Relaxed crystal structures

BaCuAs (P-6m2), relaxed in r2SCAN:
{"group": "P-6m2", "cell": {"a": 4.313, "c": 4.658}, "sites": [["Ba", "1a", 0, 0, 0], ["Cu", "1d", "1/3", "2/3", 0.5], ["As", "1f", "2/3", "1/3", 0.5]]}

BaCuAs (P-6m2), relaxed in r2SCAN:
{"group": "P-6m2", "cell": {"a": 4.332, "c": 23.17}, "sites": [["Ba", "1a", 0, 0, 0], ["Ba", "2g", 0, 0, 0.2003], ["Ba", "2g", 0, 0, 0.4001], ["Cu", "2h", "1/3", "2/3", 0.1002], ["As", "2i", "2/3", "1/3", 0.1004], ["Cu", "2i", "2/3", "1/3", 0.3002], ["As", "2h", "1/3", "2/3", 0.3001], ["Cu", "1d", "1/3", "2/3", 0.5], ["As", "1f", "2/3", "1/3", 0.5]]}

BaCuAs (P-6m2), relaxed in r2SCAN:
{"group": "P-6m2", "cell": {"a": 4.328, "c": 13.913}, "sites": [["Ba", "1a", 0, 0, 0], ["Ba", "2g", 0, 0, 0.3336], ["Cu", "2h", "1/3", "2/3", 0.1669], ["As", "2i", "2/3", "1/3", 0.1673], ["Cu", "1f", "2/3", "1/3", 0.5], ["As", "1d", "1/3", "2/3", 0.5]]}

BaCuAs (P63/mmc), relaxed in PBEsol:
{"group": "P6_3/mmc", "cell": {"a": 4.279, "c": 9.14}, "sites": [["Ba", "2a", 0, 0, 0], ["Cu", "2c", "1/3", "2/3", 0.25], ["As", "2d", "1/3", "2/3", 0.75]]}
